Relaxed surfaces of HfZrSb (Pnma)

Miller indices refer to the conventional cell with roughly a = 7.5 Å, b = 3.9 Å, c = 9.3 Å. A slab's termination, or an adsorbate's site, needn't be the most stable one. Unless it was free, the lattice is the bulk crystal's, which may come from another functional.

A (210) slab with F added as an adsorbate (FHf16Sb16Zr16), relaxed in r2SCAN with the first 24 atoms held:
49
Lattice="9.2391 0 0 0 10.7649 0 0 0 24.2954" pbc="T T F"
Sb 5.647 0.527 6.083
Sb 8.212 5.91 6.083
Zr 7.381 3.093 6.699
Zr 6.477 8.476 6.699
Hf 8.438 0.072 6.907
Hf 4.078 2.799 6.942
Hf 5.421 5.454 6.907
Hf 0.542 8.181 6.942
Sb 1.262 2.073 7.188
Sb 3.358 7.456 7.188
Zr 1.572 5.036 7.411
Zr 3.048 10.418 7.411
Zr 6.218 0.416 9.125
Sb 5.813 3.367 9.089
Zr 7.64 5.798 9.125
Sb 8.046 8.75 9.089
Hf 0.686 0.062 9.527
Hf 8.651 2.777 9.457
Hf 3.934 5.445 9.527
Hf 5.208 8.159 9.457
Zr 2.931 2.398 9.839
Zr 1.688 7.781 9.839
Sb 1.204 4.853 10.248
Sb 3.416 10.235 10.248
Sb 8.034 0.769 11.548
Sb 5.819 6.15 11.572
Zr 6.307 3.233 11.95
Zr 7.544 8.599 11.964
Hf 5.299 0.191 12.26
Hf 0.595 2.847 12.315
Hf 8.562 5.562 12.264
Hf 4.03 8.232 12.307
Sb 3.428 2.28 12.711
Zr 2.998 5.227 12.661
Sb 1.198 7.649 12.71
Zr 1.598 10.604 12.673
Zr 7.691 0.594 14.389
Zr 6.279 5.986 14.427
Sb 7.988 3.509 14.578
Sb 5.854 8.988 14.565
Hf 3.841 0.244 14.894
Hf 5.15 2.906 14.851
Hf 8.721 8.286 14.862
Hf 0.692 5.631 14.959
Zr 1.823 2.614 15.083
Zr 2.776 7.978 15.07
Sb 3.551 5.162 15.675
Sb 1.059 10.536 15.708
F 8.017 6.571 15.94

A (210) slab with F added as an adsorbate (FHf16Sb16Zr16), relaxed in r2SCAN with the first 24 atoms held:
49
Lattice="9.2391 0 0 0 10.7649 0 0 0 24.2954" pbc="T T F"
Sb 5.647 0.527 6.083
Sb 8.212 5.91 6.083
Zr 7.381 3.093 6.699
Zr 6.477 8.476 6.699
Hf 8.438 0.072 6.907
Hf 4.078 2.799 6.942
Hf 5.421 5.454 6.907
Hf 0.542 8.181 6.942
Sb 1.262 2.073 7.188
Sb 3.358 7.456 7.188
Zr 1.572 5.036 7.411
Zr 3.048 10.418 7.411
Zr 6.218 0.416 9.125
Sb 5.813 3.367 9.089
Zr 7.64 5.798 9.125
Sb 8.046 8.75 9.089
Hf 0.686 0.062 9.527
Hf 8.651 2.777 9.457
Hf 3.934 5.445 9.527
Hf 5.208 8.159 9.457
Zr 2.931 2.398 9.839
Zr 1.688 7.781 9.839
Sb 1.204 4.853 10.248
Sb 3.416 10.235 10.248
Sb 8.038 0.791 11.541
Sb 5.815 6.164 11.548
Zr 6.252 3.229 11.921
Zr 7.576 8.617 11.949
Hf 5.31 0.2 12.257
Hf 8.564 5.587 12.254
Hf 4.033 8.253 12.346
Hf 0.583 2.876 12.378
Sb 3.399 2.246 12.73
Zr 3.027 5.192 12.694
Sb 1.206 7.641 12.73
Zr 1.589 10.593 12.672
Zr 7.671 0.63 14.373
Sb 7.85 3.583 14.444
Zr 6.282 6.051 14.367
Sb 5.924 8.97 14.596
Hf 3.871 0.167 14.883
Hf 5.111 2.844 14.876
Hf 8.727 8.246 14.886
Hf 0.796 5.521 14.996
Zr 2.765 7.934 15.117
Zr 1.855 2.582 15.176
Sb 3.789 5.239 15.683
Sb 1.067 10.522 15.703
F 0.969 4.038 16.483
